Relaxed structures from a DFT study of Ir(Me-amd)(CO) adsorbed on Si-terminated IrSi(011) (axes b < a < c)

They can include metastable forms and reference structures, such as a clean host or a free molecule. Learned potentials proposed many of the starting structures, and made any amorphous part.

A slab (C5H9Ir49N2OSi48), relaxed in rev-vdW-DF2 with the first 48 atoms held:
114
Lattice="13.176 0 0 -5.5698 11.9409 0 0 0 25" pbc="T T F"
Si 6.923 2.416 6
Si -0.296 2.818 6
Si 2.237 5.401 6
Si 8.194 5.803 6
Si -2.449 8.386 6
Si 3.507 8.788 6
Si 6.04 11.371 6
Si -1.179 11.774 6
Ir 0.398 0.6 6.788
Ir 4.62 2.107 6.788
Ir 8.888 3.585 6.788
Ir -0.066 5.092 6.788
Ir 4.201 6.571 6.788
Ir 8.423 8.078 6.788
Ir -0.485 9.556 6.788
Ir 3.737 11.063 6.788
Ir 6.696 0.194 7.05
Ir 10.963 1.672 7.05
Ir 2.009 3.179 7.05
Ir 6.277 4.657 7.05
Ir -2.677 6.164 7.05
Ir 1.59 7.643 7.05
Ir 5.812 9.15 7.05
Ir -3.096 10.628 7.05
Si 2.703 0.961 7.837
Si 8.66 1.364 7.837
Si 11.193 3.947 7.837
Si 3.973 4.349 7.837
Si 6.506 6.932 7.837
Si -0.713 7.334 7.837
Si 1.82 9.917 7.837
Si 7.777 10.319 7.837
Si 12.434 0.724 8.916
Si 5.215 1.126 8.916
Si 7.747 3.709 8.916
Si 0.528 4.111 8.916
Si 3.061 6.694 8.916
Si 9.018 7.096 8.916
Si -1.625 9.68 8.916
Si 4.331 10.082 8.916
Ir 10.131 0.415 9.704
Ir 1.222 1.894 9.704
Ir 5.444 3.401 9.704
Ir 9.712 4.879 9.704
Ir 0.758 6.386 9.704
Ir 5.025 7.864 9.704
Ir -3.929 9.371 9.704
Ir 0.339 10.849 9.704
Ir 7.521 1.507 9.916
Ir 2.83 4.476 9.91
Ir 7.118 5.965 9.905
Ir -1.847 7.481 9.918
Ir 2.43 8.954 9.928
Ir 6.642 10.457 9.92
Ir -2.26 11.925 9.904
Ir -1.361 3.018 9.954
Si 3.533 2.254 10.741
Si 9.496 2.662 10.732
Si 4.819 5.633 10.715
Si 7.318 8.241 10.747
Si 2.619 11.24 10.745
Si -4.545 11.591 10.742
Si -1.202 5.3 10.76
Si 0.134 8.626 10.758
Si 0.096 2.062 11.845
Si 1.444 5.464 11.78
Si 6.099 2.507 11.932
Si 8.612 5.123 11.89
Si 3.921 8.104 11.88
Si -3.223 8.442 11.887
Si -0.772 11.093 11.891
Si 5.251 11.43 11.884
Ir 6.269 4.838 12.545
Ir 6.838 0.28 12.604
Ir 10.957 1.83 12.562
Ir 2.127 3.213 12.571
Ir 1.617 7.781 12.587
Ir 5.965 9.219 12.608
Ir -3.073 10.792 12.587
Ir -0.453 4.23 12.736
Ir -2.478 6.231 12.66
Ir 4.193 1.357 12.812
Ir 8.358 2.884 12.789
Ir 3.678 5.83 12.788
Ir 8.017 7.301 12.8
Ir -0.996 8.835 12.815
Ir 3.311 10.291 12.792
Ir 7.485 11.81 12.801
Si 9.092 0.637 13.409
Si 1.862 1.019 13.436
Si 10.361 4.015 13.429
Si 5.675 6.998 13.406
Si 8.231 9.577 13.42
Si 0.985 9.985 13.41
Si 4.336 3.645 13.62
Si -0.318 6.657 13.622
Ir 1.446 5.285 14.383
N 4.316 3.761 15.435
H 4.888 1.756 15.537
H 2.511 7.763 15.541
N 3.108 5.765 15.648
C 0.591 4.331 15.716
C 5.006 2.669 16.141
C 4.034 4.925 16.09
C 3.022 7.101 16.249
H 6.088 2.852 16.252
H 4.014 7.529 16.459
O 0.084 3.706 16.553
H 5.636 6.032 16.96
H 4.553 2.488 17.126
H 2.435 7.068 17.183
C 4.868 5.306 17.284
H 5.394 4.446 17.705
H 4.271 5.78 18.072

A slab (C5H9Ir49N2OSi48), relaxed in rev-vdW-DF2 with the first 48 atoms held:
114
Lattice="13.176 0 0 -5.5698 11.9409 0 0 0 25" pbc="T T F"
Si 6.923 2.416 6
Si -0.296 2.818 6
Si 2.237 5.401 6
Si 8.194 5.803 6
Si -2.449 8.386 6
Si 3.507 8.788 6
Si 6.04 11.371 6
Si -1.179 11.774 6
Ir 0.398 0.6 6.788
Ir 4.62 2.107 6.788
Ir 8.888 3.585 6.788
Ir -0.066 5.092 6.788
Ir 4.201 6.571 6.788
Ir 8.423 8.078 6.788
Ir -0.485 9.556 6.788
Ir 3.737 11.063 6.788
Ir 6.696 0.194 7.05
Ir 10.963 1.672 7.05
Ir 2.009 3.179 7.05
Ir 6.277 4.657 7.05
Ir -2.677 6.164 7.05
Ir 1.59 7.643 7.05
Ir 5.812 9.15 7.05
Ir -3.096 10.628 7.05
Si 2.703 0.961 7.837
Si 8.66 1.364 7.837
Si 11.193 3.947 7.837
Si 3.973 4.349 7.837
Si 6.506 6.932 7.837
Si -0.713 7.334 7.837
Si 1.82 9.917 7.837
Si 7.777 10.319 7.837
Si 12.434 0.724 8.916
Si 5.215 1.126 8.916
Si 7.747 3.709 8.916
Si 0.528 4.111 8.916
Si 3.061 6.694 8.916
Si 9.018 7.096 8.916
Si -1.625 9.68 8.916
Si 4.331 10.082 8.916
Ir 10.131 0.415 9.704
Ir 1.222 1.894 9.704
Ir 5.444 3.401 9.704
Ir 9.712 4.879 9.704
Ir 0.758 6.386 9.704
Ir 5.025 7.864 9.704
Ir -3.929 9.371 9.704
Ir 0.339 10.849 9.704
Ir 7.545 1.524 9.94
Ir -1.374 2.98 9.914
Ir 2.831 4.485 9.905
Ir 7.107 5.949 9.907
Ir -1.842 7.478 9.937
Ir 2.434 8.948 9.916
Ir 6.638 10.459 9.905
Ir -2.261 11.932 9.916
Si 3.501 2.273 10.743
Si 4.8 5.653 10.728
Si 7.302 8.246 10.73
Si 0.149 8.621 10.738
Si 2.636 11.226 10.737
Si -4.559 11.606 10.745
Si 9.539 2.645 10.759
Si -1.178 5.257 10.761
Si 8.581 5.089 11.781
Si 0.09 2.136 11.883
Si 6.103 2.466 11.863
Si 1.44 5.475 11.899
Si 3.942 8.074 11.934
Si -3.246 8.482 11.861
Si -0.787 11.09 11.881
Si 5.249 11.44 11.89
Ir 6.837 0.259 12.581
Ir 10.955 1.843 12.623
Ir 2.144 3.267 12.588
Ir 6.291 4.813 12.557
Ir -2.602 6.243 12.577
Ir 1.601 7.796 12.592
Ir 5.96 9.217 12.591
Ir -3.088 10.803 12.594
Ir 4.185 1.341 12.807
Ir 8.305 2.859 12.777
Ir -0.525 4.315 12.82
Ir 3.703 5.854 12.788
Ir 7.994 7.35 12.806
Ir -1.01 8.835 12.776
Ir 3.311 10.277 12.791
Ir 7.481 11.834 12.804
Si 9.082 0.624 13.422
Si 1.843 1.054 13.42
Si 4.393 3.622 13.419
Si -0.318 6.599 13.412
Si 8.2 9.603 13.437
Si 0.967 9.992 13.409
Si 10.405 3.963 13.623
Si 5.739 6.959 13.633
Ir 8.557 5.213 14.384
H 7.457 2.757 15.54
N 5.793 6.813 15.453
C 9.305 6.415 15.571
H 5.252 8.827 15.554
N 6.951 4.777 15.7
C 6.029 5.634 16.107
C 5.113 7.915 16.155
C 6.982 3.427 16.27
O 9.773 7.158 16.331
H 4.027 7.75 16.258
H 5.977 3.034 16.482
H 4.345 4.602 16.922
H 5.562 8.087 17.143
H 7.585 3.409 17.194
C 5.152 5.27 17.277
H 4.672 6.149 17.715
H 5.707 4.743 18.062
